Relaxed point defects in Sc2WO6 (P2/c)

Each is one defect in a periodic cell, named by the atoms that it adds and removes. Nearby atoms may have rearranged, and its site needn't be the most stable one. Unless it was free, the lattice is the bulk crystal's, which may come from another functional.

One interstitial F atom (FO48Sc16W8, charge -1), loosely relaxed in r2SCAN:
73
Lattice="7.3366 -5.0834 0.0005 7.3366 5.0834 0.0005 -2.8 0 10.506" pbc="T T T"
O 2.552 -0.805 0.542
O 9.735 -0.711 0.507
O 5.992 -2.341 0.706
O 6.62 2.434 0.653
Sc 1.277 0.876 0.843
F 11.978 -1.657 0.856
Sc 8.422 1.066 0.853
O 6.603 0.072 1.084
O 13.952 0.139 1.133
W 12.28 1.294 1.188
W 5.035 1.362 1.195
O 10.539 1.843 1.21
O 3.17 1.703 1.312
O 8.166 -2.746 2.289
O 4.59 -0.106 2.401
O 8.342 2.418 2.42
Sc 10.356 -1.568 2.466
O 11.839 -0.022 2.547
Sc 3.01 -1.622 2.639
Sc 6.626 -1.34 2.628
Sc 6.74 3.751 2.635
O 1.389 -0.133 2.815
O 8.703 -0.112 2.814
O 5.052 -2.683 2.949
O 5.19 2.345 2.926
W 0.998 1.332 4.036
O 2.744 1.882 3.978
O -0.679 0.2 4.142
W 8.344 1.287 4.097
O 10.1 1.819 4.085
O 6.638 0.2 4.16
Sc 4.678 0.904 4.386
Sc 12.026 0.904 4.422
O 7.266 -2.298 4.527
O 7.273 2.761 4.557
O 3.371 -0.757 4.662
O 10.689 -0.755 4.708
O 8.519 0.727 5.849
O 1.19 0.763 5.796
O 4.588 -2.797 5.984
O 4.577 2.281 5.959
Sc -0.131 -0.888 6.07
Sc 7.172 -0.918 6.092
O 5.212 -0.203 6.321
W 3.549 -1.321 6.434
W 10.887 -1.311 6.443
O 12.576 -0.213 6.351
O 1.798 -1.863 6.453
O 9.126 -1.853 6.477
O 6.688 -2.342 7.52
O 6.767 2.772 7.51
O 3.111 0.118 7.659
O 10.497 0.119 7.701
Sc 5.233 1.315 7.83
Sc 5.186 -3.796 7.891
Sc 1.551 1.591 7.85
Sc 8.915 1.566 7.889
O 7.26 0.165 8.037
O -0.042 0.159 8.056
O 3.636 -2.372 8.184
O 3.656 2.7 8.2
O 8.57 -1.822 9.135
O 1.324 -1.84 9.237
W -0.45 -1.317 9.275
W 6.809 -1.299 9.275
O 5.136 -0.238 9.274
O 5.197 4.808 9.403
Sc 3.22 -0.914 9.653
O 5.99 2.205 9.693
O 5.841 -2.831 9.771
Sc 10.554 -1.047 9.761
O 9.304 0.716 9.945
O 1.981 0.832 9.935

One interstitial F atom (FO48Sc16W8, charge +1), loosely relaxed in r2SCAN:
73
Lattice="7.3366 -5.0834 0.0005 7.3366 5.0834 0.0005 -2.8 0 10.506" pbc="T T T"
O 10.047 -0.711 0.479
O 2.564 -0.83 0.571
O 5.936 -2.311 0.695
O 5.932 2.761 0.712
Sc 1.25 0.763 0.768
Sc 8.588 0.857 0.823
O 13.944 0.118 0.988
O 6.595 0.202 1.097
W 12.272 1.273 1.14
W 4.932 1.28 1.155
O 10.526 1.81 1.209
O 3.154 1.802 1.257
F 7.701 -3.156 2.255
O 8.118 2.32 2.334
O 8.509 -1.163 2.436
O 11.988 -0.139 2.444
O 4.546 -0.165 2.453
Sc 2.944 -1.624 2.632
Sc 6.425 -1.357 2.575
Sc 6.628 3.781 2.598
Sc 10.538 -1.604 2.657
O 1.331 -0.205 2.84
O 9.122 0.088 2.792
O 4.977 -2.756 2.937
O 5.067 2.329 2.945
O 2.632 1.832 3.925
O 6.743 0.177 4.019
W 8.233 1.4 4.143
O 10.004 1.894 4.074
O -0.741 0.154 4.206
W 0.939 1.205 4.174
Sc 4.675 0.873 4.391
Sc 11.985 0.893 4.413
O 7.28 -2.375 4.498
O 7.18 2.802 4.598
O 10.748 -0.793 4.697
O 3.35 -0.744 4.696
O 8.465 0.722 5.846
O 1.194 0.65 5.87
O 4.617 -2.821 5.969
O 4.592 2.229 5.95
Sc 7.223 -0.988 6.113
Sc -0.181 -0.941 6.178
O 5.279 -0.25 6.286
W 3.571 -1.352 6.439
O 12.562 -0.25 6.411
O 1.817 -1.891 6.481
O 9.157 -1.914 6.457
W 10.915 -1.367 6.461
O 6.814 -2.431 7.553
O 6.784 2.666 7.572
O 3.202 0.1 7.68
O 10.474 0.085 7.693
Sc 5.236 -3.794 7.892
Sc 5.237 1.235 7.861
Sc 8.901 1.533 7.874
Sc 1.563 1.555 7.905
O -0.024 0.079 8.083
O 7.291 0.078 8.052
O 3.69 -2.387 8.192
O 3.702 2.682 8.182
O 8.678 -1.907 9.232
O 1.322 -1.891 9.257
W -0.437 -1.391 9.308
W 6.911 -1.356 9.319
O -2.09 -0.265 9.392
O 5.23 -0.272 9.415
Sc 3.266 -0.94 9.637
Sc 10.589 -0.945 9.635
O 5.873 -2.832 9.819
O 5.847 2.225 9.785
O 1.929 0.702 9.922
O 9.281 0.732 9.899

One interstitial F atom (FO48Sc16W8, charge +3), loosely relaxed in r2SCAN:
73
Lattice="7.3366 -5.0834 0.0005 7.3366 5.0834 0.0005 -2.8 0 10.506" pbc="T T T"
O 4.903 -2.04 0.154
O 9.981 -0.861 0.513
O 2.637 -0.711 0.553
Sc 8.688 0.716 0.741
F 7.114 -1.19 0.809
O 5.811 3.046 0.771
Sc 1.236 0.955 0.87
O 6.582 -4.622 1.124
W 12.13 1.207 1.178
W 4.908 1.47 1.206
O 10.366 1.77 1.306
O 3.163 1.862 1.253
O 6.892 0.98 1.677
O 7.732 2.048 2.21
O 8.256 -2.755 2.398
O 4.763 -0.055 2.386
O 11.809 -0.144 2.426
Sc 3.214 -1.467 2.519
O 5.196 -2.66 2.6
Sc 6.539 3.854 2.628
Sc 10.277 -1.638 2.753
Sc 6.814 -1.208 2.804
O 1.353 -0.228 2.779
O 8.77 -0.159 2.909
O 5.014 2.457 3.027
O 10.065 1.966 3.858
W 0.964 1.243 4.048
O -0.753 0.199 4.124
O 2.725 1.775 4.095
W 8.401 1.303 4.18
O 6.697 0.235 4.291
Sc 12.031 0.915 4.388
Sc 4.738 0.958 4.43
O 7.441 2.839 4.472
O 7.234 -2.362 4.557
O 3.463 -0.749 4.601
O 10.78 -0.725 4.702
O 1.136 0.68 5.816
O 4.607 -2.826 5.906
O 8.645 0.696 5.858
O 4.791 2.325 5.971
Sc -0.103 -0.971 6.147
Sc 7.244 -0.973 6.118
W 3.597 -1.325 6.347
O 1.851 -1.875 6.45
O 9.227 -1.908 6.431
W 10.983 -1.347 6.448
O 5.266 -0.26 6.386
O 5.308 4.861 6.403
O 6.818 -2.432 7.525
O 3.177 0.101 7.634
O 10.538 0.087 7.677
O 6.943 2.697 7.697
Sc 5.24 -3.77 7.842
Sc 5.32 1.294 7.847
Sc 1.616 1.535 7.772
Sc 8.969 1.522 7.876
O 7.399 0.05 8.029
O 3.678 -2.421 8.123
O 0.069 0.064 8.168
O 3.734 2.686 8.156
O 8.691 -2.005 9.221
W 6.957 -1.397 9.262
O 5.331 -0.193 9.326
O 1.352 -2.008 9.436
W -0.58 -1.284 9.367
O -2.136 -0.229 9.431
Sc 3.426 -0.951 9.479
Sc 10.551 -0.96 9.573
O 5.847 -2.824 9.748
O 5.797 2.298 9.837
O 9.239 0.66 9.914
O 2.286 0.69 10.105

One interstitial F atom (FO48Sc16W8, atomic moments summing to 0.8 μB), loosely relaxed in r2SCAN:
73
Lattice="7.3366 -5.0834 0.0005 7.3366 5.0834 0.0005 -2.8 0 10.506" pbc="T T T"
O 2.521 -0.813 0.537
O 9.757 -0.727 0.524
O 6.649 2.471 0.608
O 6.028 -2.336 0.7
F 11.915 -1.728 0.838
Sc 1.215 0.828 0.822
Sc 8.472 1.036 0.831
O 13.929 0.128 1.121
O 6.584 0.098 1.165
W 12.285 1.315 1.179
W 5.156 1.402 1.153
O 10.534 1.838 1.212
O 3.192 1.627 1.404
O 8.182 -2.783 2.285
O 4.424 -0.001 2.34
O 8.323 2.389 2.411
O 11.867 -0.012 2.532
Sc 2.972 -1.642 2.637
Sc 10.383 -1.524 2.555
Sc 6.716 -1.399 2.638
Sc 6.753 3.768 2.669
O 1.374 -0.154 2.821
O 8.715 -0.145 2.824
O 5.037 -2.626 2.934
O 5.218 2.355 2.912
W 1.013 1.311 4.047
O 2.752 1.889 3.983
O 6.616 0.18 4.122
W 8.328 1.277 4.094
O 10.086 1.811 4.082
O -0.681 0.204 4.156
Sc 4.681 0.925 4.398
Sc 12.027 0.924 4.422
O 7.278 -2.317 4.526
O 7.272 2.753 4.563
O 10.709 -0.756 4.687
O 3.376 -0.749 4.658
O 1.208 0.748 5.8
O 8.498 0.717 5.842
O 4.587 -2.789 5.981
O 4.579 2.288 5.96
Sc -0.14 -0.894 6.078
Sc 7.155 -0.925 6.091
O 5.208 -0.193 6.322
W 3.547 -1.316 6.426
W 10.886 -1.309 6.443
O 12.564 -0.204 6.351
O 1.801 -1.866 6.458
O 9.124 -1.849 6.46
O 6.676 -2.332 7.53
O 6.768 2.766 7.508
O 3.115 0.118 7.675
O 10.481 0.12 7.701
Sc 5.227 1.31 7.839
Sc 1.555 1.593 7.834
Sc 5.192 -3.793 7.889
Sc 8.893 1.569 7.88
O -0.043 0.16 8.049
O 7.24 0.169 8.038
O 3.654 -2.364 8.191
O 3.65 2.71 8.189
O 8.578 -1.801 9.114
O 1.323 -1.835 9.242
W -0.452 -1.319 9.265
W 6.819 -1.295 9.28
O 5.133 -0.224 9.339
O 5.189 4.813 9.391
Sc 3.215 -0.928 9.631
Sc 10.553 -1.011 9.723
O 6 2.2 9.688
O 5.901 -2.853 9.801
O 9.291 0.732 9.945
O 1.967 0.863 9.941

One interstitial F atom (FO48Sc16W8, charge +2, atomic moments summing to 0.9 μB), loosely relaxed in r2SCAN:
73
Lattice="7.3366 -5.0834 0.0005 7.3366 5.0834 0.0005 -2.8 0 10.506" pbc="T T T"
O 9.934 -0.752 0.548
O 2.564 -0.846 0.566
O 5.917 -2.32 0.706
Sc 1.263 0.761 0.746
Sc 8.58 0.925 0.738
O 5.984 2.736 0.709
O 13.948 0.131 0.986
O 6.649 0.156 1.122
W 4.98 1.251 1.142
W 12.265 1.26 1.135
O 3.202 1.779 1.228
O 10.501 1.775 1.228
F 7.763 -3.112 2.212
O 4.557 -0.177 2.447
O 12.006 -0.158 2.438
O 8.119 2.269 2.351
Sc 10.645 -1.67 2.616
Sc 2.938 -1.638 2.637
Sc 6.365 -1.369 2.597
O 8.545 -1.125 2.59
Sc 6.643 3.798 2.584
O 1.318 -0.213 2.834
O 4.949 -2.769 2.941
O 9.153 0.029 2.91
O 5.095 2.318 2.937
O 2.649 1.82 3.893
O 6.742 0.21 4.01
O 9.976 1.89 4.097
O -0.74 0.201 4.189
W 0.944 1.208 4.156
W 8.183 1.459 4.193
O 7.316 -2.328 4.443
Sc 4.658 0.872 4.397
Sc 11.966 0.887 4.426
O 7.156 2.861 4.612
O 10.744 -0.813 4.682
O 3.34 -0.747 4.681
O 1.196 0.685 5.858
O 8.435 0.726 5.864
O 4.584 2.233 5.95
O 4.63 -2.811 5.959
Sc 7.212 -0.992 6.125
Sc -0.175 -0.898 6.201
O 5.273 -0.244 6.267
W 3.562 -1.352 6.424
O 12.553 -0.243 6.397
O 1.807 -1.885 6.47
O 9.146 -1.901 6.46
W 10.906 -1.365 6.455
O 6.805 -2.418 7.575
O 6.785 2.682 7.564
O 3.203 0.093 7.665
O 10.474 0.083 7.696
Sc 5.23 1.241 7.84
Sc 5.217 -3.791 7.887
Sc 8.897 1.534 7.873
Sc 1.594 1.574 7.909
O -0.007 0.098 8.094
O 7.284 0.074 8.066
O 3.673 -2.402 8.174
O 3.67 2.672 8.176
O 1.326 -1.901 9.256
O 8.658 -1.902 9.284
W -0.424 -1.378 9.291
W 6.896 -1.361 9.324
O -2.087 -0.261 9.382
O 5.223 -0.256 9.398
Sc 3.284 -0.976 9.618
Sc 10.596 -0.949 9.63
O 5.838 -2.828 9.811
O 5.827 2.248 9.752
O 1.979 0.683 9.918
O 9.25 0.707 9.91
